Relaxed surfaces of Sr2Ag3Al (Cm)

Miller indices refer to the conventional cell with roughly a = 11.2 Å, b = 4.8 Å, c = 7.9 Å, beta = 133.0°. A slab's termination, or an adsorbate's site, needn't be the most stable one. Unless it was free, the lattice is the bulk crystal's, which may come from another functional.

A (001) slab (6 Ag, 2 Al and 4 Sr atoms), relaxed in r2SCAN with the first 7 atoms held:
12
Lattice="4.8341 0 0 -2.4171 5.5255 0 0 0 24.5578" pbc="T T F"
Sr 2.417 5.46 6.397
Ag 0 3.305 6.918
Ag 2.417 2.055 7.517
Al 0 5.215 8.755
Ag 2.417 4.397 9.664
Sr 0 2.105 9.91
Sr 0 5.362 12.148
Ag 2.417 3.17 12.387
Ag 0 1.935 13.352
Al 2.417 5.084 14.577
Ag 0 4.21 15.086
Sr 2.417 1.902 15.631

A (001) slab with C added as an adsorbate (12 Ag, 4 Al, 1 C and 8 Sr atoms), relaxed in r2SCAN with the first 14 atoms held:
25
Lattice="2.4171 5.5255 0 -7.2512 5.5255 0 0 0 24.5578" pbc="T T F"
Sr -2.417 5.46 6.397
Sr -4.834 10.985 6.397
Ag 0 3.305 6.918
Ag -2.417 8.83 6.918
Ag -2.417 2.055 7.517
Ag -4.834 7.58 7.517
Al -4.834 5.215 8.755
Al 0 5.215 8.755
Ag -2.417 4.397 9.664
Ag -4.834 9.923 9.664
Sr 0 2.105 9.91
Sr -2.417 7.63 9.91
Sr -4.834 5.362 12.148
Sr 0 5.362 12.148
Ag -4.827 8.615 12.229
Ag -2.447 3.198 12.379
Ag -0.01 2.002 13.153
Ag -2.446 7.483 13.337
Al -2.4 5.088 14.519
Ag -4.877 4.231 15.097
Ag -0.048 3.998 15.186
Al 2.305 5.321 15.182
C -0.027 1.692 15.319
Sr -0.138 7.415 15.737
Sr -4.768 7.458 15.773

A (001) slab with C added as an adsorbate (12 Ag, 4 Al, 1 C and 8 Sr atoms), relaxed in r2SCAN with the first 14 atoms held:
25
Lattice="2.4171 5.5255 0 -7.2512 5.5255 0 0 0 24.5578" pbc="T T F"
Sr -2.417 1.947 6.452
Sr -4.834 7.472 6.452
Ag -4.834 4.26 6.965
Ag 0 4.26 6.965
Al -2.417 5.126 7.502
Al -4.834 10.651 7.502
Ag 0 1.995 8.743
Ag -2.417 7.521 8.743
Ag -2.417 3.213 9.696
Ag -4.834 8.738 9.696
Sr -4.834 5.362 9.91
Sr 0 5.362 9.91
Sr 0 2.105 12.148
Sr -2.417 7.63 12.148
Ag -2.438 4.384 12.424
Ag -4.81 9.927 12.391
Al -0.008 5.296 13.229
Al -4.823 5.344 13.317
Ag -4.848 7.641 14.547
Ag -2.425 2.348 14.597
C -0.011 5.757 15.095
Ag -2.503 8.964 15.108
Ag 0.082 3.435 15.22
Sr 0.003 0.118 15.797
Sr -2.436 5.562 15.775

A (001) slab (12 Ag, 4 Al and 8 Sr atoms), relaxed in r2SCAN with the first 14 atoms held:
24
Lattice="2.4171 5.5255 0 -7.2512 5.5255 0 0 0 24.5578" pbc="T T F"
Sr -2.417 5.46 6.397
Sr -4.834 10.985 6.397
Ag 0 3.305 6.918
Ag -2.417 8.83 6.918
Ag -2.417 2.055 7.517
Ag -4.834 7.58 7.517
Al -4.834 5.215 8.755
Al 0 5.215 8.755
Ag -2.417 4.397 9.664
Ag -4.834 9.923 9.664
Sr 0 2.105 9.91
Sr -2.417 7.63 9.91
Sr -4.834 5.362 12.148
Sr 0 5.362 12.148
Ag -2.418 3.173 12.393
Ag -4.835 8.698 12.397
Ag 0 1.934 13.36
Ag -2.415 7.459 13.357
Al -2.418 5.078 14.571
Al -4.835 10.605 14.572
Ag -4.837 4.21 15.09
Ag -0.001 4.21 15.089
Sr -2.415 1.903 15.641
Sr -4.831 7.427 15.639

A (001) slab with CO added as an adsorbate (12 Ag, 4 Al, 1 C, 1 O and 8 Sr atoms), relaxed in r2SCAN with the first 14 atoms held:
26
Lattice="2.4171 5.5255 0 -7.2512 5.5255 0 0 0 24.5578" pbc="T T F"
Sr -2.417 5.46 6.397
Sr -4.834 10.985 6.397
Ag 0 3.305 6.918
Ag -2.417 8.83 6.918
Ag -2.417 2.055 7.517
Ag -4.834 7.58 7.517
Al -4.834 5.215 8.755
Al 0 5.215 8.755
Ag -2.417 4.397 9.664
Ag -4.834 9.923 9.664
Sr 0 2.105 9.91
Sr -2.417 7.63 9.91
Sr -4.834 5.362 12.148
Sr 0 5.362 12.148
Ag -2.433 3.183 12.423
Ag -4.823 8.653 12.377
Ag -0.002 1.956 13.271
Ag -2.419 7.431 13.374
Al -4.812 10.527 14.529
Al -2.446 5.137 14.626
Ag -0.053 4.257 15.034
Ag -4.775 4.117 15.1
Sr -4.962 7.367 15.743
Sr -2.313 1.926 15.754
C -0.023 0.407 16.155
O -0.024 1.223 17.078

A (001) slab with CO added as an adsorbate (12 Ag, 4 Al, 1 C, 1 O and 8 Sr atoms), relaxed in r2SCAN with the first 14 atoms held:
26
Lattice="2.4171 5.5255 0 -7.2512 5.5255 0 0 0 24.5578" pbc="T T F"
Sr -2.417 5.46 6.397
Sr -4.834 10.985 6.397
Ag 0 3.305 6.918
Ag -2.417 8.83 6.918
Ag -2.417 2.055 7.517
Ag -4.834 7.58 7.517
Al -4.834 5.215 8.755
Al 0 5.215 8.755
Ag -2.417 4.397 9.664
Ag -4.834 9.923 9.664
Sr 0 2.105 9.91
Sr -2.417 7.63 9.91
Sr -4.834 5.362 12.148
Sr 0 5.362 12.148
Ag -2.42 3.181 12.407
Ag -4.834 8.718 12.378
Ag 0.001 1.967 13.313
Ag -2.418 7.466 13.355
Al -2.401 5.09 14.54
Al -4.852 10.582 14.509
Ag -4.837 4.212 15.051
Ag 0.003 4.25 15.223
Sr -2.388 1.917 15.638
Sr -4.855 7.413 15.656
C -0.007 3.23 17.08
O 0.028 3.32 18.243

A (001) slab (9 Ag, 3 Al and 6 Sr atoms), relaxed in r2SCAN with the first 6 atoms held:
18
Lattice="4.8341 0 0 -2.4171 5.5255 0 0 0 30.2553" pbc="T T F"
Sr 0 5.362 13.398
Ag 2.417 3.213 13.612
Ag 0 1.995 14.565
Al 2.417 5.052 15.702
Ag 0 4.234 16.611
Sr 2.417 1.941 16.858
Sr 0 0.009 7.643
Ag 0 3.379 8.179
Ag 2.417 2.126 8.769
Al 0 5.303 9.996
Ag 2.417 4.425 10.888
Sr 0 2.129 11.185
Sr 2.417 5.167 19.062
Ag 0 2.984 19.337
Ag 2.417 1.725 20.289
Al 0 4.869 21.499
Ag 2.417 4 22.016
Sr 0 1.689 22.567

A (20-1) slab (9 Ag, 3 Al and 6 Sr atoms), relaxed in r2SCAN with the first 6 atoms held:
18
Lattice="4.8341 0 0 -2.4171 5.6999 0 0 0 29.7781" pbc="T T F"
Sr 2.417 2.293 13.235
Ag 0 4.586 13.223
Ag 2.417 5.574 14.413
Ag 0 2.605 15.52
Al 2.417 3.537 16.311
Sr 2.417 0.15 16.555
Sr 0 2.096 7.678
Ag 2.417 4.389 7.992
Ag 0 5.426 8.856
Ag 2.417 2.368 9.989
Al 0 3.37 10.774
Sr 2.417 5.689 11.036
Sr 0 2.461 18.711
Ag 2.417 4.778 18.802
Ag 2.417 0.242 19.954
Ag 2.417 2.91 21.129
Al 0 3.927 21.628
Sr 0 0.552 22.164

A (31-2) slab (15 Ag, 5 Al and 10 Sr atoms), relaxed in r2SCAN with the first 8 atoms held:
30
Lattice="6.1912 0 0 -2.685 8.7121 0 0 0 28.2703" pbc="T T F"
Ag -0.716 5.938 12.106
Al 1.194 2.576 13.343
Sr 0.452 8.344 14.093
Ag 3.622 6.606 14.192
Sr 4.312 3.444 14.37
Ag 1.108 5.08 14.372
Ag 0.082 0.668 14.927
Al -0.694 6.018 16.164
Al 2.492 4.268 8.043
Sr 4.225 1.384 8.327
Sr -0.662 5.337 8.584
Ag -1.516 8.477 8.746
Ag 2.34 6.825 8.834
Ag 1.145 2.485 9.29
Al 0.418 7.828 10.494
Ag -0.705 3.182 11.323
Sr 2.371 4.893 11.335
Ag 3.006 1.635 11.507
Sr 0 0.014 11.598
Sr 1.267 3.047 16.859
Ag 4.433 1.35 17.032
Sr 2.406 6.9 17.147
Ag -0.696 8.484 17.277
Ag 4.372 4.129 17.763
Al 0.17 0.685 19.013
Ag 2.313 4.858 19.648
Ag 0.137 3.14 19.783
Sr -0.766 6.356 19.821
Sr 3.306 1.729 20.045
Ag 2.335 7.567 20.272

A (11-2) slab (15 Ag, 5 Al and 10 Sr atoms), relaxed in r2SCAN with the first 8 atoms held:
30
Lattice="6.031 0 0 2.7563 8.8018 0 0 0 28.6169" pbc="T T F"
Ag 1.975 1.163 12.316
Ag 3.879 4.481 13.434
Sr 5.731 7.482 14.144
Ag 5.922 0.464 14.16
Al 3.66 1.955 14.387
Sr 6.841 3.653 14.46
Ag 2.794 6.589 15.183
Ag 1.942 1.105 16.301
Ag 4.915 2.41 8.11
Sr 6.767 5.432 8.316
Ag 3.712 7.155 8.645
Sr 1.917 1.449 8.697
Al 7.628 8.652 8.701
Ag 3.858 4.533 9.527
Ag 5.82 7.847 10.541
Ag 1.754 3.8 11.221
Sr 4.909 2.044 11.314
Al 5.601 5.337 11.491
Sr 2.724 7.001 11.657
Sr 3.816 4.116 16.928
Ag 6.772 5.861 17.071
Sr 4.884 0.262 17.272
Al 4.533 7.398 17.316
Ag 6.844 3.147 18.076
Ag 2.825 6.481 19.138
Ag 4.612 2.408 19.771
Sr 1.675 0.784 20.032
Al 2.546 4.001 19.953
Sr 5.708 5.536 20.208
Ag 7.432 8.462 20.437
